Relaxed surfaces of MgBeZnTe3 (Cc)

Miller indices refer to the conventional cell with roughly a = 12.8 Å, b = 7.4 Å, c = 7.0 Å, beta = 90.0°. A slab's termination, or an adsorbate's site, needn't be the most stable one. Unless it was free, the lattice is the bulk crystal's, which may come from another functional.

A (100) slab (4 Be, 4 Mg, 12 Te and 4 Zn atoms), relaxed in r2SCAN with the first 8 atoms held:
24
Lattice="7.0151 0 0 0 7.4427 0 0 0 25.3597" pbc="T T F"
Be 2.095 1.173 11.684
Be 5.602 6.27 11.684
Te 4.581 1.066 11.756
Te 1.074 6.377 11.756
Te 1.259 2.456 13.604
Te 4.766 4.987 13.604
Zn 5.626 2.485 13.737
Zn 2.118 4.958 13.737
Te 4.828 1.374 7.011
Te 1.32 6.069 7.011
Zn 2.468 0.775 7.803
Zn 5.975 6.668 7.803
Mg 5.565 2.413 9.476
Mg 2.058 5.029 9.476
Te 1.363 2.303 9.624
Te 4.871 5.14 9.624
Te 4.879 1.387 16.048
Te 1.372 6.056 16.048
Mg 2.074 1.335 16.058
Mg 5.582 6.108 16.058
Be 5.855 2.944 17.578
Be 2.348 4.499 17.578
Te 1.084 2.642 18.291
Te 4.591 4.8 18.291

A (010) slab (6 Be, 6 Mg, 18 Te and 6 Zn atoms), relaxed in r2SCAN:
36
Lattice="7.0151 0 0 -0.0098 12.8882 0 0 0 23.3522" pbc="T T F"
Te 4.555 10.669 7.041
Te 4.821 2.415 7.153
Te 4.993 6.363 7.276
Be 2.42 10.775 7.923
Zn 2.448 2.212 7.96
Mg 2.408 6.477 7.964
Mg 5.441 0.019 8.424
Te 1.263 12.814 8.391
Be 5.464 4.321 8.547
Zn 5.436 8.657 8.487
Te 1.161 8.853 8.582
Te 1.009 4.233 8.765
Te 4.505 4.246 10.846
Be 2.016 4.313 11.034
Zn 2.034 8.694 11.116
Te 4.686 8.824 11.057
Mg 1.996 12.885 11.127
Te 4.791 12.818 11.179
Zn 5.547 2.25 12.236
Te 1.288 6.374 12.174
Mg 5.509 6.441 12.225
Te 1.183 2.38 12.295
Be 5.519 10.757 12.318
Te 0.993 10.69 12.507
Te 4.512 10.677 14.587
Te 4.673 2.409 14.77
Be 1.951 10.766 14.805
Zn 1.933 2.213 14.865
Mg 1.929 6.463 14.928
Te 4.775 6.37 14.961
Mg 5.92 0.033 15.388
Be 5.932 4.331 15.429
Zn 5.95 8.656 15.392
Te 1.48 12.807 16.076
Te 1.309 8.86 16.199
Te 1.053 4.225 16.311

A (100) slab (4 Be, 4 Mg, 12 Te and 4 Zn atoms), relaxed in r2SCAN with the first 8 atoms held:
24
Lattice="7.0151 0 0 0 7.4427 0 0 0 24.9526" pbc="T T F"
Te 1.259 2.456 11.216
Te 4.766 4.987 11.216
Zn 5.626 2.485 11.349
Zn 2.118 4.958 11.349
Mg 2.097 1.274 13.604
Mg 5.605 6.169 13.604
Te 4.881 1.425 13.672
Te 1.373 6.018 13.672
Te 1.464 2.159 7.054
Te 4.972 5.284 7.054
Mg 5.922 2.815 7.69
Mg 2.415 4.628 7.69
Be 2.076 1.218 9.219
Be 5.583 6.224 9.219
Te 4.586 1.06 9.367
Te 1.078 6.383 9.367
Be 5.602 2.508 15.791
Te 1.09 2.665 15.815
Te 4.597 4.778 15.815
Be 2.094 4.935 15.791
Zn 2.381 0.897 17.234
Zn 5.888 6.546 17.234
Te 4.837 1.369 17.81
Te 1.329 6.074 17.81

A (110) slab (4 Be, 4 Mg, 12 Te and 4 Zn atoms), relaxed in r2SCAN with the first 8 atoms held:
24
Lattice="7.0151 0 0 -0.0049 7.4414 0 0 0 25.3542" pbc="T T F"
Te 1.254 5.158 11.413
Zn 5.621 5.057 11.505
Mg 2.092 2.498 11.584
Te 4.876 2.515 11.749
Zn 2.113 6.294 13.646
Te 4.762 6.424 13.605
Be 5.602 1.287 13.756
Te 1.074 1.278 13.884
Te 4.835 2.642 6.998
Te 1.075 5.063 7.352
Zn 2.404 2.908 7.762
Be 5.815 4.594 7.869
Te 1.365 1.072 9.297
Mg 5.587 1.285 9.304
Be 2.068 6.137 9.303
Te 4.579 6.091 9.275
Te 4.578 2.35 15.734
Te 1.367 4.813 15.719
Be 2.057 2.421 15.85
Mg 5.584 4.978 15.907
Zn 5.904 0.867 17.445
Mg 2.444 6.619 17.518
Te 1.288 1.59 18.007
Te 4.969 6.109 18.366

A (310) slab (6 Be, 6 Mg, 18 Te and 6 Zn atoms), relaxed in r2SCAN with the first 12 atoms held:
36
Lattice="7.0151 0 0 -0.0049 12.8904 0 0 0 23.374" pbc="T T F"
Te 1.259 0.1 10.881
Zn 5.626 0.059 11.011
Be 5.602 4.363 11.125
Te 1.368 8.401 11.069
Mg 5.6 8.566 11.085
Te 1.074 4.42 11.24
Te 4.766 2.292 12.146
Zn 2.118 2.2 12.247
Te 4.581 6.266 12.306
Be 2.095 6.394 12.297
Mg 2.092 10.772 12.358
Te 4.876 10.869 12.493
Te 1.413 6.546 6.984
Te 1.568 1.957 7.162
Te 1.131 10.875 7.413
Mg 6.031 2.055 7.929
Zn 6.095 6.566 7.903
Be 5.91 10.766 8.048
Te 4.743 8.726 8.4
Zn 2.001 8.631 8.47
Be 2.015 12.872 8.525
Mg 2.036 4.326 8.555
Te 4.581 12.689 8.558
Te 4.876 4.425 8.763
Te 1.239 6.565 14.607
Te 1.367 1.96 14.813
Zn 5.524 6.492 14.816
Mg 5.541 2.14 14.881
Be 5.528 10.802 14.878
Te 1.089 10.885 15.001
Zn 2.483 8.719 15.36
Be 2.456 12.807 15.394
Mg 2.571 4.342 15.525
Te 4.906 8.742 16.045
Te 4.656 12.708 16.125
Te 5.084 4.43 16.396
